Relaxed surfaces of BaSbLa7As5S2 (Pmma)

Miller indices refer to the conventional cell with roughly a = 8.8 Å, b = 4.4 Å, c = 24.9 Å. A slab's termination, or an adsorbate's site, needn't be the most stable one. Unless it was free, the lattice is the bulk crystal's, which may come from another functional.

A (001) slab with Ba4La4S8Sb2 beyond the crystal's formula (As20Ba8La32S16Sb6), relaxed in r2SCAN+rVV10:
82
Lattice="4.3877 0 0 0 17.5322 0 0 0 47.1875" pbc="T T F"
Sb 0 6.57 7.638
S 0 2.54 8.015
La 2.194 4.223 8.031
La 2.194 8.918 8.026
S 0 10.6 8.005
Ba 0 2.032 10.948
Ba 0 11.12 10.936
Ba 0 6.575 11.06
Ba 0 15.344 11.052
S 2.194 4.34 11.175
S 2.194 8.81 11.167
S 2.194 13.286 11.515
S 2.194 17.399 11.524
Sb 0 2.204 14.324
La 2.194 4.458 14.27
S 0 6.575 14.315
La 2.194 8.692 14.263
Sb 0 10.947 14.312
La 2.194 13.25 14.366
S 0 15.342 14.397
La 2.194 17.434 14.375
As 2.194 4.41 17.345
As 2.194 8.738 17.335
La 0 6.573 17.427
As 2.194 13.171 17.419
As 2.194 17.514 17.43
La 0 2.2 17.518
La 0 10.951 17.503
La 0 15.343 17.495
As 0 2.199 20.534
La 2.194 4.39 20.516
As 0 6.573 20.467
La 2.194 8.757 20.5
As 0 10.951 20.513
La 2.194 13.151 20.538
As 0 15.343 20.516
La 2.194 0.002 20.554
As 2.194 0.005 23.619
La 0 2.196 23.62
As 2.194 4.383 23.594
La 0 6.57 23.567
As 2.194 8.761 23.569
La 0 10.953 23.59
As 2.194 13.149 23.594
La 0 15.345 23.597
La 2.194 8.764 26.634
La 2.194 13.147 26.649
La 2.194 0.009 26.687
As 0 2.193 26.72
La 2.194 4.377 26.672
As 0 6.567 26.654
As 0 10.955 26.672
As 0 15.347 26.674
La 0 6.566 29.669
La 0 10.955 29.692
La 0 15.347 29.684
La 0 2.193 29.761
As 2.194 4.356 29.843
As 2.194 8.784 29.757
As 2.194 13.128 29.768
As 2.194 0.028 29.853
La 2.194 8.864 32.813
S 0 10.956 32.791
La 2.194 13.048 32.822
La 2.194 0.075 32.925
S 0 2.192 32.873
La 2.194 4.308 32.917
Sb 0 6.562 32.863
Sb 0 15.351 32.876
S 2.194 8.899 35.663
S 2.194 13.012 35.673
S 2.194 4.426 36.013
S 2.194 17.488 36.02
Ba 0 2.192 36.127
Ba 0 10.954 36.136
Ba 0 6.734 36.239
Ba 0 15.178 36.251
La 2.194 4.543 39.157
S 0 6.226 39.172
S 0 15.698 39.182
La 2.194 17.381 39.161
Sb 0 2.196 39.549

A (001) slab with Ba2S2 beyond the crystal's formula (As10Ba4La14S6Sb2), relaxed in r2SCAN+rVV10:
36
Lattice="4.3877 0 0 0 8.7661 0 0 0 40.8948" pbc="T T F"
Ba 0 2.192 7.897
Ba 0 6.575 8.082
S 2.194 4.408 8.174
S 2.194 8.742 8.174
Sb 0 2.192 11.158
La 2.194 4.472 11.217
S 0 6.575 11.201
La 2.194 8.677 11.217
As 2.194 4.403 14.236
As 2.194 8.746 14.236
La 0 6.575 14.333
La 0 2.192 14.374
As 0 6.575 17.346
As 0 2.192 17.376
La 2.194 4.386 17.387
La 2.194 8.763 17.387
As 2.194 0 20.447
As 2.194 4.383 20.447
La 0 6.575 20.437
La 0 2.192 20.458
La 2.194 0.003 23.508
As 0 2.192 23.549
La 2.194 4.38 23.508
As 0 6.575 23.519
La 0 6.575 26.521
La 0 2.192 26.562
As 2.194 0.02 26.659
As 2.194 4.363 26.659
La 2.194 0.089 29.677
S 0 2.192 29.694
La 2.194 4.294 29.677
Sb 0 6.575 29.737
S 2.194 0.025 32.721
S 2.194 4.358 32.721
Ba 0 2.192 32.812
Ba 0 6.575 32.998
